Relaxed structures from a DFT study of the aqueous cleavage of the P-O bond of [PH(O)2-OCH2CH3]⁻ by OH⁻; 3 further explicit waters

They can include metastable forms and fragments. Learned potentials proposed many of the starting structures.

The reactants' complex (2 C, 13 H, 7 O and 1 P atoms, charge -2, singlet), relaxed in B3LYP-D4 in a continuum of water:
23
pbc="F F F"
C 2.094 0.564 -2.24
C 1.198 1.278 -1.251
O 1.202 0.547 0
P 0.672 1.261 1.359
O 0.78 0.222 2.438
O -0.655 1.922 1.109
O -2.18 -1.93 0.417
O 0.313 -2.191 -0.37
O -1.477 -1.39 2.91
O -2.579 0.547 -0.406
H 2.09 1.108 -3.198
H 1.74 -0.462 -2.424
H 3.131 0.519 -1.872
H 1.554 2.305 -1.065
H 0.161 1.335 -1.617
H 1.639 2.26 1.561
H -2.818 -2.634 0.233
H -0.658 -2.139 -0.088
H 0.648 -1.284 -0.244
H -1.783 -1.637 1.983
H -0.69 -0.822 2.759
H -2.475 -0.413 -0.115
H -1.908 1.034 0.121

The products' complex (2 C, 13 H, 7 O and 1 P atoms, charge -2, singlet), relaxed in B3LYP-D4 in a continuum of water:
23
pbc="F F F"
C 1.822 -0.771 -0.993
C 0.568 -1.625 -1.123
O -0.561 -0.889 -1.596
P -0.742 2.017 0.696
O -1.451 0.692 0.348
O -0.408 2.84 -0.548
O 0.449 1.824 1.635
O 0.909 -0.591 2.755
O -1.672 -1.436 1.917
O -0.177 1.566 -2.932
H 1.664 0.053 -0.281
H 2.661 -1.385 -0.626
H 2.11 -0.34 -1.965
H 0.738 -2.444 -1.841
H 0.324 -2.09 -0.151
H -1.698 2.766 1.42
H -0.883 -0.292 -0.863
H 0.057 -1.038 2.566
H 0.772 0.306 2.348
H -1.632 -0.608 1.356
H -2.348 -1.256 2.586
H -0.246 0.634 -2.634
H -0.258 2.067 -2.078

An intermediate (2 C, 13 H, 7 O and 1 P atoms, charge -2, singlet), relaxed in B3LYP-D4 in a continuum of water:
23
pbc="F F F"
C -2.144 -1.341 -2.052
C -1.787 -0.869 -0.648
O -0.393 -0.94 -0.431
P 0.308 -0.735 1.321
O -0.329 -2.002 1.874
O -0.362 0.625 1.557
O 1.555 -0.533 2.685
O 0.903 2.522 0.15
O 3.01 1.634 1.869
O 0.901 0.727 -2.018
H -1.648 -0.72 -2.816
H -1.831 -2.387 -2.207
H -3.232 -1.28 -2.217
H -2.321 -1.491 0.096
H -2.151 0.17 -0.507
H 1.481 -0.815 0.564
H 1.1 -0.363 3.525
H 0.38 1.876 0.704
H 0.973 2.043 -0.705
H 2.384 2.027 1.225
H 2.512 0.849 2.217
H 0.394 0.072 -1.437
H 0.296 0.931 -2.746
